Zn2CrWN4 (P3m1)

This crystal was built from ZnWN2 (P63mc; itself a constructed crystal) by making a 1 + 1 superlattice of W and Cr (0001) planes (on the ordered crystal's own axes).

VASP relaxed the cell in r2SCAN, with PBE PAW potentials (N, Cr, Zn, W_sv), a 520 eV cutoff, Gaussian smearing of 0.1 eV. That geometry also served for the hybrid HSE06 (VASP). A copy was also relaxed with PBEsol (VASP) and the machine-learned potential PET-OMat-S.

Computing times, on virtual CPUs of a shared Intel Xeon server
Method | k-points | One run
r2SCAN (VASP) | 14×14×3 | not given
r2SCAN (GPAW) | 14×14×3 | 3.3 min on 8 CPUs
PBEsol (VASP) | 14×14×3 | not given
r2SCAN+rVV10 (VASP) | 14×14×3 | not given
HSE06 (VASP) | 14×14×4 | not given
PET-OMat-S | n/a | under 1 s on 1 CPU
PBEsol+DMFT (w2dynamics) | 14×14×4 | not given
One run is the wall time to compute the 8-atom cell from scratch, at fixed geometry with those k-points, plus any analysis of its bands, orbitals and charges, which differs between methods. HSE06 (VASP) takes its exact exchange from every second k-point along each axis. DMFT's k-points and times are for primitive cells, which can have fewer atoms, and one run covers its bands and all the iterations of its loop.

The properties listed below are for a state with no moment on Cr. HSE06 tends to make a metal's bands too wide and its moments too large, so a GGA is often nearer to measurement. The density of states is a broadened average over interpolated bands, and can be 20% or more from the value at the Fermi level itself.

Trigonal, P3m1 (No. 156), with a = 2.862 Å, c = 11.304 Å
N 1c (2/3, 1/3, 0.6111), 1b (1/3, 2/3, 0.1216), 1c (2/3, 1/3, 0.8398), 1b (1/3, 2/3, 0.3278)
Zn 1c (2/3, 1/3, 0.0068), 1b (1/3, 2/3, 0.4943)
Cr 1c (2/3, 1/3, 0.2300)
W 1b (1/3, 2/3, 0.7305)

Property | Method and value
Formation energy (eV/atom) | r2SCAN gives −0.308, PBEsol gives −0.372, PET-OMat-S gives −0.237
Volume per atom (Å³) | r2SCAN gives 10.02, PBEsol gives 9.87, PET-OMat-S gives 10.15
Bulk modulus (GPa) | PET-OMat-S gives 208
Density of states within 0.4 eV of E_F (states/eV per atom) | r2SCAN gives 0.12, HSE06 gives 0.05, PBEsol gives 0.13

It has no band gap in r2SCAN, and the states at the Fermi level are mainly Cr d. It has none in HSE06 either. Dynamical mean-field theory (PBEsol+DMFT in w2dynamics; U = 5.7 eV and J = 0.7 eV on Cr d; a static U of 6 eV on N p) describes the paramagnet at 600 K. Such results depend on U and J, and some true Mott insulators stay metals. The paramagnet is a Fermi liquid. It has a mass enhancement of 1.4 and no large unscreened d moment.

At 0 K, PET-OMat-S finds no imaginary vibration in a supercell of 32 atoms.